Relaxed surfaces of RbSr2BiO5 (Immm)

Miller indices refer to the conventional cell with roughly a = 4.3 Å, b = 6.4 Å, c = 11.7 Å. A slab's termination, or an adsorbate's site, needn't be the most stable one. Unless it was free, the lattice is the bulk crystal's, which may come from another functional.

A (011) slab (6 Bi, 30 O, 6 Rb and 12 Sr atoms), relaxed in r2SCAN:
54
Lattice="6.9336 0 0 -2.5848 8.0627 0 0 0 32.5517" pbc="T T F"
Rb 0.442 0.154 8.059
O 1.65 2.605 8.816
O 0.313 6.941 8.808
Sr 2.245 5.169 9.539
Sr 3.603 1.181 9.639
O 4.439 6.083 10.086
O 5.854 1.684 10.175
O 0.093 4.484 10.636
Bi 0.797 2.488 10.713
Bi -0.506 6.514 10.687
O 1.559 0.507 10.922
O 2.725 3.215 11.268
O 1.453 7.023 11.315
Sr 4.94 3.823 11.97
Sr 3.646 7.819 11.953
O -1.278 6.197 12.635
O 0.039 2.326 12.666
Rb 2.893 0.924 13.536
Rb 1.577 4.956 13.501
O 4.377 3.58 14.306
O 3.103 7.709 14.319
Sr -0.459 2.08 15.032
Sr -1.753 6.108 15.032
O 1.738 2.729 15.807
O 0.43 6.86 15.757
O 2.988 5.403 16.196
Bi 3.677 3.402 16.276
Bi 2.385 7.433 16.276
O 4.367 1.4 16.355
O 5.617 4.075 16.745
O 4.34 8.006 16.795
Sr 2.174 0.695 17.52
Sr 0.881 4.724 17.519
O 2.978 3.224 18.246
O 1.667 7.157 18.232
Rb 4.461 5.88 19.016
Rb 5.778 1.848 19.051
O 1.7 0.607 19.917
O 0.382 4.478 19.886
Sr 2.415 2.981 20.582
Sr 1.124 7.048 20.599
O 3.317 7.844 21.237
O 4.63 3.589 21.283
O -1.138 6.297 21.63
Bi -0.376 4.316 21.839
Bi 0.927 0.29 21.865
O 0.328 2.32 21.916
O 1.501 5.12 22.377
O 2.916 0.72 22.465
Sr 3.752 5.622 22.912
Sr 5.11 1.635 23.012
O -1.229 4.198 23.736
O -2.477 7.925 23.744
Rb -0.02 6.65 24.493

A (011) slab (3 Bi, 15 O, 3 Rb and 6 Sr atoms), relaxed in r2SCAN with the first 11 atoms held:
27
Lattice="4.2335 0 0 2.1167 6.6026 0 0 0 31.7526" pbc="T T F"
Rb 4.233 3.027 12.701
O 2.117 5.256 13.501
Sr 2.117 0.199 14.244
O 2.117 2.492 15.008
Bi 2.117 4.54 15.477
O 4.233 4.54 15.477
O 2.117 6.589 15.946
Sr 4.233 2.279 16.71
O 2.117 3.825 17.453
Rb 4.233 6.054 18.252
O 4.233 1.68 19.051
O 2.117 2.488 8.12
Sr 4.233 3.755 8.702
O 4.233 6.041 9.548
Bi 2.117 1.501 9.94
O 4.233 1.595 10.051
O 2.117 3.548 10.535
Sr 2.117 5.87 11.129
O 2.117 0.803 11.945
Sr 2.117 3.131 19.706
O 2.117 5.378 20.551
O 2.117 0.87 21.016
Bi 4.233 0.868 21.026
O 4.233 2.899 21.747
Sr 4.233 5.227 22.133
O 4.233 0.052 23.034
Rb 2.117 1.944 23.65

A (101) slab (6 Bi, 30 O, 6 Rb and 12 Sr atoms), relaxed in r2SCAN:
54
Lattice="6.9336 0 0 -1.1687 11.254 0 0 0 27.8299" pbc="T T F"
Bi 2.366 2.268 7.948
O 4.027 3.135 8.729
O 0.043 6.293 8.652
O 0.734 7.581 8.668
O 2.708 0.446 8.795
Sr 6.118 4.198 9.19
Sr 2.117 9.376 9.202
O 1.208 2.879 9.618
Rb 2.574 5.784 9.949
O 4.27 8.516 9.96
Rb 6.801 0.046 10.151
Sr -0.512 7.409 10.793
Sr 3.579 1.708 10.886
O 5.773 2.565 11.341
O 0.012 5.069 11.429
O 1.658 8.31 11.512
O 3.014 10.744 11.515
Bi 0.758 3.155 11.873
Bi 3.692 8.795 11.937
O 2.714 3.74 12.3
O 1.472 1.235 12.359
O 4.312 6.871 12.521
O 5.639 9.373 12.553
Sr 4.907 4.596 13.049
Sr 0.912 10.209 13.06
Rb 5.641 0.662 13.915
O 0.144 3.444 13.856
Rb 1.59 6.289 13.915
O 3.036 9.134 13.973
Sr 2.268 2.37 14.77
Sr 5.206 7.982 14.781
O 4.475 3.205 15.277
O 5.801 5.707 15.309
O 2.877 0.089 15.471
O 0.466 8.838 15.53
Bi 6.421 3.783 15.893
Bi 2.422 9.423 15.957
O 0.166 1.834 16.315
O 1.522 4.268 16.318
O 3.168 7.509 16.401
O 4.34 10.013 16.488
Sr -0.399 10.87 16.944
Sr 3.692 5.169 17.037
Rb 4.481 1.279 17.679
O 5.843 4.062 17.87
Rb 0.606 6.794 17.881
O 1.972 9.699 18.212
Sr 1.063 3.202 18.628
Sr 3.996 8.38 18.64
O 1.641 0.878 19.035
O -0.847 9.443 19.101
O 2.446 4.997 19.162
O 3.137 6.285 19.178
Bi 0.814 10.31 19.882

A (100) slab (5 Bi, 25 O, 5 Rb and 10 Sr atoms), relaxed in r2SCAN:
45
Lattice="6.3223 0 0 0 11.5934 0 0 0 24.3669" pbc="T T F"
O 3.161 0 7.89
Bi 0 5.797 8.027
Sr 3.161 2.659 8.072
O 1.405 4.257 8.087
O 4.918 4.257 8.087
O 1.405 7.336 8.087
O 4.918 7.336 8.087
Sr 3.161 8.934 8.072
Rb 0 0 8.259
Bi 3.161 0 9.988
O 1.761 1.59 10.049
O 4.561 1.59 10.049
O 1.761 10.003 10.049
O 4.561 10.003 10.049
Sr 0 3.248 10.099
O 0 5.797 10.095
Rb 3.161 5.797 10.084
Sr 0 8.345 10.099
Rb 0 0 12.183
O 3.161 0 12.183
Sr 3.161 2.549 12.183
O 1.393 4.217 12.183
O 4.929 4.217 12.183
Bi 0 5.797 12.183
O 1.393 7.376 12.183
O 4.929 7.376 12.183
Sr 3.161 9.044 12.183
O 1.761 1.59 14.318
O 4.561 1.59 14.318
Sr 0 3.248 14.268
O 0 5.797 14.272
Rb 3.161 5.797 14.283
Sr 0 8.345 14.268
O 1.761 10.003 14.318
O 4.561 10.003 14.318
Bi 3.161 0 14.379
Rb 0 0 16.108
Sr 3.161 2.659 16.295
O 1.405 4.257 16.28
O 4.918 4.257 16.28
Bi 0 5.797 16.34
O 1.405 7.336 16.28
O 4.918 7.336 16.28
Sr 3.161 8.934 16.295
O 3.161 0 16.477

A (001) slab (3 Bi, 15 O, 3 Rb and 6 Sr atoms), relaxed in r2SCAN with the first 9 atoms held:
27
Lattice="4.2335 0 0 0 6.3223 0 0 0 31.716" pbc="T T F"
O 2.117 1.769 13.747
O 2.117 4.554 13.747
Sr 0 3.161 14.748
Sr 2.117 0 15.394
O 0 1.393 16.395
O 0 4.93 16.395
Bi 0 0 17.969
O 2.117 0 17.969
Rb 2.117 3.161 17.969
O 0 0.765 8.299
O 0 5.557 8.299
Sr 2.117 0 9.033
Sr 0 3.161 9.582
O 2.117 1.806 10.6
O 2.117 4.516 10.6
Rb 0 0 12.094
O 0 3.161 12.133
Bi 2.117 3.161 12.181
O 0 1.39 19.548
O 0 4.932 19.548
Sr 2.117 0 20.536
Sr 0 3.161 21.21
O 2.117 1.71 22.269
O 2.117 4.612 22.269
Rb 0 0 23.55
O 0 3.161 23.631
Bi 2.117 3.161 23.813
